Relaxed point defects in IrTaO4 (I41md)

Each is one defect in a periodic cell, named by the atoms that it adds and removes. Nearby atoms may have rearranged, and its site needn't be the most stable one. Unless it was free, the lattice is the bulk crystal's, which may come from another functional.

Ta in place of one Ir atom (Ir11O48Ta13, charge +2), loosely relaxed in r2SCAN:
72
Lattice="6.7562 -6.7562 0 3.3781 -3.3781 8.9545 -3.3781 -10.1342 2.9848" pbc="T T T"
Ta 6.749 -6.757 0.018
O 3.393 -8.82 1.439
Ta 3.343 -6.824 1.443
O 3.39 -4.787 1.411
O 6.747 -8.04 1.485
Ir -0.012 -3.346 1.507
O -0.018 -5.331 1.555
Ta -0.061 -6.777 2.814
O 4.697 -13.558 2.895
O 2.046 -13.547 2.937
O 2.002 -6.779 2.887
O 4.761 -6.759 2.915
Ta 0.004 -13.515 2.987
Ir 3.368 -10.158 2.997
O 5.36 -10.17 3.049
O -1.389 -10.144 2.993
O 1.365 -10.139 3.034
O 1.393 -3.403 3.018
O 0.002 -12.105 4.39
Ta 6.77 -10.254 4.352
Ta 0.028 -10.069 4.409
O 6.759 -8.209 4.396
O -0.014 -8.076 4.416
Ir 3.366 -6.748 4.442
O 0.006 -5.484 4.404
O 3.389 -15.605 4.472
Ir 3.389 -13.546 4.492
O 3.386 -11.56 4.532
O 3.376 -8.733 4.511
O 3.373 -4.751 4.483
Ta 3.418 -10.13 5.812
Ta 3.373 -3.379 5.808
Ir 0.008 -13.511 5.912
O -1.368 -10.133 5.906
O 1.359 -10.116 5.877
O 5.418 -10.142 5.881
O 8.107 -10.14 5.892
Ir 6.745 -6.761 5.884
O 2.003 -13.484 6.015
O 4.769 -13.488 6.042
Ir 6.766 -13.513 5.995
O 2.016 -6.747 6.028
O 4.741 -6.737 5.983
Ta 3.383 -16.889 6.111
O 3.38 -15.442 7.384
Ta 3.377 -13.397 7.368
O 3.372 -11.406 7.409
Ir 0.014 -10.141 7.443
Ir 6.745 -10.083 7.438
O 3.398 -8.802 7.401
Ta 3.403 -6.807 7.366
O 3.379 -4.678 7.438
O 6.78 -14.915 7.521
O 0.008 -12.14 7.471
O 6.756 -12.08 7.51
O 6.736 -8.043 7.467
Ta 6.766 -13.495 8.8
O 2.021 -13.521 8.881
O 4.737 -13.509 8.871
O 2.044 -6.727 8.875
O 4.717 -6.725 8.91
O 5.366 -16.913 8.961
O 1.375 -10.142 9.02
Ir 3.379 -10.115 8.983
O 5.389 -10.124 9.014
O 8.137 -10.119 8.971
Ta 6.712 -16.84 10.323
O 6.741 -14.849 10.372
Ir 3.391 -13.565 10.418
O -0.017 -12.214 10.414
O 3.391 -15.606 10.452
O 3.379 -11.568 10.481

Ta in place of one Ir atom (Ir11O48Ta13, charge +1, atomic moments summing to 0.9 μB), loosely relaxed in r2SCAN:
72
Lattice="6.7562 -6.7562 0 3.3781 -3.3781 8.9545 -3.3781 -10.1342 2.9848" pbc="T T T"
O 3.391 -8.817 1.418
Ta 3.338 -6.825 1.411
O 3.385 -4.802 1.4
O 6.746 -8.093 1.504
O -0.022 -5.363 1.543
Ir -0.02 -3.362 1.499
Ta -0.046 -6.768 2.83
O 2.044 -13.529 2.941
O 4.707 -13.534 2.898
O 2.018 -6.777 2.887
O 4.738 -6.762 2.905
Ta 3.386 -16.885 3.022
Ta 0.003 -13.511 2.991
O -1.384 -10.132 2.998
O 1.372 -10.119 3.036
Ir 3.371 -10.134 2.994
Ta 6.748 -6.76 3.017
O 1.393 -3.402 3.002
O 5.359 -10.158 3.051
Ta 6.78 -10.202 4.343
O 0.004 -12.089 4.384
Ta 0.04 -10.068 4.418
O 6.764 -8.18 4.397
O -0.008 -8.073 4.427
O 0.018 -5.462 4.406
O 3.39 -15.549 4.498
Ir 3.393 -13.525 4.492
O 3.389 -11.523 4.528
O 3.381 -8.722 4.525
Ir 3.369 -6.731 4.452
O 3.371 -4.716 4.482
Ta 3.43 -10.127 5.832
Ir 0.004 -13.514 5.889
O -1.366 -10.144 5.894
O 1.363 -10.12 5.882
O 5.429 -10.138 5.891
O 8.1 -10.133 5.908
Ir 6.748 -6.762 5.904
Ta 3.375 -3.38 5.879
O 1.991 -13.495 6.001
O 4.776 -13.49 6.041
Ir 6.767 -13.504 5.995
O 2.014 -6.744 6.029
O 4.749 -6.744 5.993
Ta 3.366 -13.456 7.348
O 3.375 -15.477 7.381
O 3.365 -11.438 7.39
Ir 0.004 -10.165 7.44
O 3.392 -8.806 7.41
Ta 3.403 -6.802 7.364
O 3.388 -4.717 7.429
O 6.768 -14.931 7.509
O 0.004 -12.18 7.469
O 6.754 -12.084 7.513
Ir 6.747 -10.086 7.454
O 6.743 -8.054 7.49
Ta 6.757 -13.513 8.792
O 2.028 -13.524 8.89
O 4.729 -13.517 8.868
O 2.029 -6.749 8.868
O 4.718 -6.739 8.91
O 5.367 -16.911 8.971
O 1.364 -10.145 9.014
Ir 3.365 -10.142 8.97
O 5.364 -10.142 9.008
O 8.153 -10.118 8.968
Ta 6.716 -16.838 10.33
O 6.738 -14.837 10.376
Ir 3.395 -13.56 10.425
O -0.009 -12.171 10.403
O 3.389 -15.595 10.471
O 3.376 -11.565 10.492
